Relaxed structures: I23 Bi12GeO20(110) on Pca21 HfO2(110)

1 cell of Bi12GeO20(110) on 2 of HfO2(110), with [1-11] along [1-11]; the film is strained by +1.2% and −0.4% in the plane and −0.2% along its normal. The learned potential PET-MAD placed the film on the substrate, for up to three pairs of terminations. DFT then relaxed up to 6 Å on each side of the interface, with the rest of the substrate held and the rest of the film rigid, and the same atoms of each slab alone.

The interface (36 Bi, 3 Ge, 40 Hf and 140 O atoms), relaxed in r2SCAN+rVV10:
219
Lattice="5.0371 7.2403 0 -5.0371 7.2403 0 0 0 53.76" pbc="T T F"
O 1.214 3.314 7.368
O -1.636 7.713 7.4
O 3.401 7.713 7.4
O 1.214 10.554 7.368
O -1.217 3.242 7.544
O -1.217 10.482 7.544
Hf -0.059 1.577 7.845
Hf 0.032 4.904 7.811
Hf -0.059 8.818 7.845
Hf 0.032 12.144 7.811
O -4.189 6.813 7.891
O 0.848 6.813 7.891
O -1.772 5.319 8.703
O 3.265 5.319 8.703
Hf -2.496 7.155 9.144
Hf 2.541 7.156 9.144
Hf -2.51 10.6 9.121
Hf 2.527 10.6 9.121
O -3.765 8.915 9.47
O 1.272 8.915 9.47
O 0.751 4.509 9.572
O -1.222 8.872 9.579
O 3.815 8.872 9.579
O 0.751 11.749 9.572
O -3.779 6.786 10.945
O 1.259 6.786 10.945
O -1.814 3.944 10.992
O -1.814 11.184 10.992
O -1.259 6.699 11.086
O 3.778 6.699 11.086
Hf 0.021 1.244 11.258
Hf 0.021 8.484 11.258
Hf -0.022 5.037 11.404
Hf -0.022 12.277 11.404
O 0.703 3.073 11.854
O 0.703 10.313 11.854
O -1.825 8.817 12.298
O 3.213 8.817 12.298
Hf -2.515 6.875 12.804
Hf 2.521 6.875 12.804
Hf -2.516 10.617 12.932
Hf 2.521 10.617 12.932
O 1.261 5.201 13.077
O 1.261 12.441 13.077
O -1.258 5.086 13.188
O -4.343 7.928 13.152
O 0.694 7.928 13.152
O -1.258 12.326 13.188
O 1.261 3.036 14.593
O -1.825 7.435 14.628
O 3.213 7.435 14.628
O 1.261 10.276 14.593
O -1.258 2.921 14.703
O -1.258 10.162 14.703
Hf 0.003 4.745 14.849
Hf 0.003 11.985 14.849
Hf 0.003 1.247 14.977
Hf 0.003 8.488 14.977
O -4.343 6.545 15.483
O 0.694 6.545 15.483
O -1.825 5.05 15.915
O 3.213 5.05 15.915
Hf -2.516 10.348 16.421
Hf 2.521 10.348 16.421
Hf -2.516 6.85 16.549
Hf 2.521 6.85 16.549
O -3.776 8.674 16.695
O 1.261 8.674 16.695
O 0.694 4.16 16.769
O -1.258 8.559 16.805
O 3.779 8.559 16.805
O 0.694 11.401 16.769
O -1.825 3.668 18.245
O -3.776 6.509 18.21
O 1.261 6.509 18.21
O -1.825 10.908 18.245
O -1.258 6.394 18.32
O 3.779 6.394 18.32
Hf 0.003 0.978 18.466
Hf 0.003 8.218 18.466
Hf 0.003 4.721 18.594
Hf 0.003 11.961 18.594
O 0.689 2.775 19.087
O 0.687 10.018 19.09
O -1.819 8.517 19.543
O 3.2 8.519 19.516
Hf -2.523 6.565 20.028
Hf 2.519 6.574 20.023
Hf 2.525 10.335 20.145
Hf -2.52 10.327 20.159
O 1.255 4.912 20.319
O 1.243 12.156 20.314
O -1.275 4.803 20.436
O -4.34 7.622 20.412
O 0.707 7.641 20.405
O -1.263 12.032 20.44
O 1.247 2.732 21.79
O 3.279 7.103 21.845
O 1.26 10.023 21.805
O -1.258 2.624 21.874
O -1.802 7.105 21.869
O -1.292 9.886 21.924
Hf -0.045 11.682 22.136
Hf -0.012 4.435 22.169
Hf -0.044 8.224 22.202
Hf 0.026 0.97 22.256
O 0.67 6.251 22.763
O 0.704 13.445 22.821
O -1.848 4.742 23.298
O 3.218 4.778 23.254
Hf -2.658 10.114 23.646
Hf 2.517 10.054 23.552
Hf -2.53 6.641 23.735
Hf 2.484 6.634 23.664
O 1.289 8.364 23.773
O -3.739 8.346 23.883
O 0.656 3.803 23.976
O 3.755 8.354 24
O 0.591 10.905 24.04
O -1.274 8.336 24.086
Bi 0.104 9.49 25.585
O 2.863 6.473 25.709
O 2.492 9.996 25.72
O -2.07 10.416 25.674
O -2.425 6.261 25.8
Bi 3.947 8.599 26.316
Bi -3.016 8.249 26.855
O 0.182 11.37 26.861
Bi 3.256 4.828 27.026
Bi -2.789 4.762 27.301
O -0.516 3.342 27.371
O -1.138 8.42 27.656
O -4.066 6.561 27.945
Bi 0.306 6.768 27.917
O 3.456 7.89 28.6
O -1.365 5.92 28.788
Ge 0.355 3.4 28.876
O -3.568 9.256 28.886
O 1.319 4.871 28.964
O 0.637 7.754 29.715
Bi -4.817 7.06 29.839
Bi 2.303 9.237 29.909
Bi -1.335 9.505 30.133
O -0.65 3.298 30.316
O -0.938 12.532 30.318
O -3.278 5.242 30.687
Bi -1.3 5.86 30.972
Bi 2.215 5.6 31.188
O -2.08 7.913 31.313
O 3.023 8.102 31.497
O 0.363 9.798 31.539
O -2.594 10.663 31.577
Bi 0.615 2.385 32.318
Bi 0.615 11.673 32.409
O 2.443 10.658 33.139
O 0.337 4.271 33.181
O 2.991 5.993 33.227
O -2.067 6.159 33.389
Bi 2.231 8.469 33.532
Bi -1.299 8.237 33.761
O -3.227 8.953 34.08
O -0.879 1.531 34.255
O -0.545 10.601 34.48
Bi -1.357 4.59 34.574
Bi 2.289 4.815 34.8
Bi -4.714 7.012 34.889
O 0.584 6.199 35.088
O 3.536 6.255 35.924
O -1.5 7.822 35.926
O 1.542 9.25 35.938
Ge 0.468 10.658 35.933
O 1.426 12.148 35.925
O -4.443 7.853 36.782
Bi 0.301 7.065 36.974
Bi -2.76 9.269 37.069
Bi -1.358 2.244 37.268
O -0.545 10.629 37.382
O -0.881 5.32 37.606
O 1.806 5.13 37.788
Bi 3.737 5.86 38.106
Bi -2.822 5.6 38.323
O 2.957 7.913 38.447
O -2.014 8.102 38.632
O 0.363 2.557 38.674
O 2.443 10.663 38.712
Bi 0.615 4.433 39.544
Bi 0.615 9.625 39.453
O -2.594 10.658 40.274
O 0.337 11.512 40.315
O -2.046 5.993 40.362
O 2.97 6.159 40.524
Bi -2.806 8.469 40.666
Bi 3.738 8.237 40.896
O 1.782 8.902 41.191
O -0.882 8.755 41.415
O -0.503 3.474 41.569
Bi -1.322 11.832 41.702
Bi -2.769 4.804 41.941
Bi 0.321 7.042 42.002
O 0.634 13.477 42.239
O 3.55 7.836 43.011
Ge 0.39 3.426 43.09
O -1.49 6.181 43.101
O -3.653 9.214 43.079
O 1.514 4.842 43.173
O 0.6 7.75 43.931
Bi -4.742 7.201 44.115
O -0.69 3.526 44.445
Bi 2.282 9.089 44.47
Bi -1.465 9.323 44.555
O -0.895 12.575 44.611
O -3.35 5.031 45.034
Bi -1.41 5.751 45.2
Bi 2.104 5.562 45.253
O -2.236 7.714 45.544
O 2.979 7.575 45.7
O 0.376 9.723 45.771
O -2.095 10.879 46.06
Bi 0.035 11.655 46.38

The strained slab of I23 Bi12GeO20(110) alone (36 Bi, 3 Ge and 60 O atoms), relaxed in r2SCAN+rVV10:
99
Lattice="5.0371 7.2403 0 -5.0371 7.2403 0 0 0 34.56" pbc="T T F"
Bi 0.049 9.653 6.844
O -2.073 10.443 7.141
O 0.402 11.588 7.43
O -2.033 6.516 7.526
O 2.803 6.346 7.686
Bi 3.637 8.309 8.021
Bi -2.916 8.532 7.972
O 1.704 9.027 8.178
O -0.885 8.75 8.622
Bi -2.739 5.002 8.743
Bi -1.447 11.985 8.662
O -0.668 3.296 8.768
Bi 0.305 6.87 9.103
O 0.598 13.549 9.29
O -3.497 9.226 10.047
Ge 0.408 3.401 10.13
O 1.405 4.855 10.136
O 3.56 7.889 10.112
O -1.481 6.242 10.204
O 0.651 7.835 10.974
Bi -4.714 7.02 11.219
Bi 2.29 9.275 11.277
Bi -1.303 9.474 11.506
O -0.484 3.34 11.647
O -0.886 12.557 11.792
O -3.247 5.18 12.034
Bi -1.289 5.855 12.324
Bi 2.226 5.595 12.54
O -2.069 7.908 12.665
O 3.034 8.097 12.849
O 0.374 9.793 12.891
O -2.583 10.658 12.929
Bi 0.625 2.38 13.67
Bi 0.626 11.668 13.761
O 0.348 4.267 14.533
O 2.454 10.653 14.491
O 3.002 5.989 14.579
O -2.057 6.154 14.741
Bi 2.242 8.465 14.884
Bi -1.288 8.232 15.113
O -3.216 8.948 15.432
O -0.868 1.526 15.607
O -0.534 10.596 15.832
Bi -1.346 4.585 15.926
Bi 2.3 4.811 16.152
Bi -4.704 7.008 16.241
O 0.594 6.194 16.44
O 3.547 6.251 17.276
O -1.489 7.817 17.278
O 1.553 9.245 17.29
Ge 0.479 10.653 17.285
O 1.437 12.144 17.278
O -4.433 7.848 18.134
Bi 0.312 7.06 18.327
Bi -2.749 9.264 18.421
Bi -1.347 2.239 18.62
O -0.534 10.624 18.734
O -0.87 5.315 18.959
O 1.817 5.125 19.141
Bi 3.748 5.855 19.459
Bi -2.811 5.595 19.675
O 2.968 7.908 19.799
O 0.374 2.553 20.026
O -2.003 8.097 19.984
O 2.454 10.658 20.064
Bi 0.625 9.62 20.805
Bi 0.626 4.428 20.896
O -2.583 10.653 21.626
O -2.035 5.989 21.714
O 0.348 11.507 21.667
O 2.98 6.154 21.876
Bi -2.795 8.465 22.019
Bi 3.749 8.232 22.248
O 1.793 8.898 22.543
O -0.871 8.75 22.768
O -0.492 3.47 22.921
Bi -1.311 11.827 23.054
Bi -2.758 4.799 23.293
Bi 0.332 7.037 23.355
O 0.645 13.473 23.591
Ge 0.401 3.421 24.442
O 3.561 7.831 24.363
O -3.643 9.209 24.431
O 1.525 4.837 24.526
O -1.479 6.176 24.453
O 0.611 7.745 25.283
Bi -4.731 7.197 25.467
O -0.68 3.521 25.797
Bi 2.293 9.084 25.822
Bi -1.455 9.318 25.907
O -0.884 12.571 25.964
O -3.339 5.027 26.386
Bi 2.115 5.558 26.605
Bi -1.399 5.747 26.552
O -2.225 7.709 26.896
O 2.989 7.571 27.052
O 0.387 9.718 27.123
O -2.085 10.874 27.413
Bi 0.045 11.65 27.733

The interface (36 Bi, 3 Ge, 40 Hf and 140 O atoms), relaxed in r2SCAN+rVV10:
219
Lattice="5.0371 7.2403 0 -5.0371 7.2403 0 0 0 53.76" pbc="T T F"
O -2.242 5.448 6.943
O 2.795 5.448 6.943
Hf 2.341 3.586 7.709
Hf 2.341 10.826 7.709
O -1.235 8.839 7.828
O 3.802 8.839 7.828
O -3.692 8.886 7.83
O 1.345 8.886 7.83
Hf -2.443 7.216 7.877
Hf 2.594 7.216 7.877
O 0.573 4.338 7.989
O 0.573 11.579 7.989
O -3.801 6.777 9.33
O 1.236 6.777 9.33
O -1.897 4.017 9.415
O -1.897 11.258 9.415
Hf 0.006 1.331 9.453
O -1.252 6.713 9.484
O 3.785 6.713 9.484
Hf 0.006 8.572 9.453
Hf 0.004 5.002 9.771
Hf 0.004 12.242 9.771
O 0.665 3.06 10.292
O 0.665 10.3 10.292
O -1.849 8.843 10.647
O 3.188 8.843 10.647
Hf -2.545 6.926 11.229
Hf 2.492 6.926 11.229
Hf -2.531 10.608 11.36
Hf 2.506 10.608 11.36
O 1.266 5.207 11.483
O -4.348 7.936 11.536
O 0.689 7.936 11.536
O 1.266 12.447 11.483
O -1.259 5.075 11.585
O -1.259 12.315 11.585
O 1.261 3.036 12.998
O -1.825 7.435 13.033
O 3.213 7.435 13.033
O 1.261 10.276 12.998
O -1.258 2.921 13.108
O -1.258 10.162 13.108
Hf 0.003 4.745 13.254
Hf 0.003 11.985 13.254
Hf 0.003 1.247 13.381
Hf 0.003 8.488 13.381
O -4.343 6.545 13.887
O 0.694 6.545 13.887
O -1.825 5.05 14.32
O 3.213 5.05 14.32
Hf -2.516 10.348 14.826
Hf 2.521 10.348 14.826
Hf -2.516 6.85 14.954
Hf 2.521 6.85 14.954
O -3.776 8.674 15.099
O 1.261 8.674 15.099
O 0.694 4.16 15.174
O -1.258 8.559 15.209
O 3.779 8.559 15.209
O 0.694 11.401 15.174
O -3.776 6.509 16.615
O 1.261 6.509 16.615
O -1.825 3.668 16.65
O -1.258 6.394 16.725
O 3.779 6.394 16.725
O -1.825 10.908 16.65
Hf 0.003 0.978 16.871
Hf 0.003 8.218 16.871
Hf 0.003 4.721 16.998
Hf 0.003 11.961 16.998
O 0.694 2.778 17.505
O 0.694 10.018 17.505
O -1.825 8.524 17.937
O 3.213 8.524 17.937
Hf -2.515 6.581 18.443
Hf 2.521 6.581 18.443
Hf -2.515 10.323 18.571
Hf 2.521 10.323 18.571
O 1.261 4.907 18.716
O 1.261 12.147 18.716
O -1.258 4.792 18.827
O -4.343 7.634 18.791
O 0.694 7.634 18.791
O -1.258 12.033 18.827
O 1.254 2.731 20.229
O 3.202 7.138 20.243
O 1.267 9.991 20.228
O -1.84 7.122 20.29
O -1.257 9.87 20.326
O -1.275 2.675 20.391
Hf 0.023 4.427 20.489
Hf 0.008 11.685 20.484
Hf -0.028 0.957 20.58
Hf -0.005 8.212 20.599
O 0.661 6.247 21.094
O -4.357 6.266 21.128
O 3.221 4.756 21.527
O -1.678 4.788 21.823
Hf -2.497 10.102 22.117
Hf 2.457 6.506 22.207
Hf -2.529 6.611 22.245
Hf 2.527 10.06 22.164
O 1.262 8.383 22.325
O 0.726 3.841 22.44
O 3.719 8.227 22.375
O -3.79 8.397 22.375
O 0.703 11.086 22.412
O -1.256 8.334 22.466
Hf -0.054 0.388 23.845
O -3.85 6.095 23.809
O 1.15 6.211 23.782
O 3.685 6.137 23.904
O -1.907 10.663 23.921
O -1.666 3.146 23.952
Hf -0.355 4.67 23.973
O -1.374 6.393 24.019
Hf 0.088 7.865 24.03
Hf -0.159 11.662 24.186
O 0.511 9.754 24.739
O 0.259 1.154 25.585
O -0.062 4.57 25.969
Bi -2.517 8.797 26.046
O 0.224 7.637 26.141
O 0.177 11.923 26.244
O -2.387 6.871 26.851
Bi 0.855 9.763 26.915
Bi -0.778 2.456 27.105
Bi -0.502 6.082 27.437
O 1.29 2.244 27.635
O -1.13 9.647 27.575
Bi 0.728 13.28 27.822
O 3.632 7.71 27.911
Bi 2.645 4.21 28.282
O -2.71 4.663 28.301
O -0.558 3.21 29.218
O -0.523 11.995 29.206
O 1.621 6.157 29.278
Ge 2.578 7.636 29.321
O 1.489 9.021 29.301
O -2.66 10.527 30.128
Bi 0.748 1.798 30.348
Bi -2.338 4.009 30.264
Bi -0.671 8.784 30.569
O -1.136 5.747 30.834
O 3.571 7.632 30.771
O -3.838 5.892 31.088
Bi -0.74 12.423 31.393
Bi 0.782 5.442 31.609
O 0.04 10.369 31.734
O -0.026 2.94 31.918
O 0.554 7.62 31.998
O -2.403 8.485 31.96
Bi 2.383 8.658 32.739
Bi -2.655 6.61 32.831
O 0.006 5.049 33.648
O 2.66 6.771 33.602
O -4.482 7.624 33.56
O 0.028 12.124 33.81
Bi 0.766 2.573 33.953
Bi -0.741 10.046 34.182
O 1.188 9.33 34.501
O -1.161 2.271 34.676
O -1.495 7.682 34.901
Bi 4.354 6.452 34.995
Bi 0.709 6.227 35.221
Bi -2.362 4.03 35.31
O 2.414 4.844 35.509
O -0.539 4.787 36.345
O -3.466 6.134 36.347
O -0.54 10.461 36.347
Ge -2.508 7.625 36.354
O -3.582 9.033 36.359
O 2.404 10.43 37.203
Bi 2.696 3.977 37.396
Bi 0.72 9.014 37.49
Bi -0.681 1.558 37.689
O -1.495 7.653 37.803
O 3.878 5.723 38.028
O 1.191 5.913 38.21
Bi -0.74 5.183 38.528
Bi 0.782 12.682 38.744
O 0.04 3.129 38.868
O -4.482 7.62 39.133
O 2.634 8.485 39.095
O -0.026 10.181 39.053
Bi -2.654 8.658 39.874
Bi 2.382 6.61 39.965
O -2.377 6.771 40.736
O 0.555 7.624 40.695
O 0.006 12.289 40.783
O 0.028 4.883 40.945
Bi 0.766 9.813 41.088
Bi -0.741 2.805 41.317
O 1.216 2.14 41.612
O -1.158 9.528 41.837
O 3.501 7.568 41.99
Bi -0.718 6.45 42.123
Bi 2.676 4 42.424
Bi -4.308 6.238 42.362
O -2.674 4.805 42.66
O -0.552 3.206 43.432
Ge 2.607 7.616 43.511
O 1.614 9.069 43.5
O -0.55 12.102 43.522
O 1.483 6.2 43.595
O -2.64 10.533 44.352
Bi -2.335 3.841 44.536
Bi 0.715 1.953 44.891
O 3.688 7.516 44.866
O -1.145 5.707 45.033
Bi -0.574 8.96 44.976
O -3.727 6.011 45.455
Bi -0.629 12.531 45.621
Bi 0.893 5.48 45.674
O 0.196 10.569 45.965
O 0.019 3.467 46.121
O -2.416 8.56 46.192
O 0.056 7.404 46.482
Bi -2.074 6.628 46.802
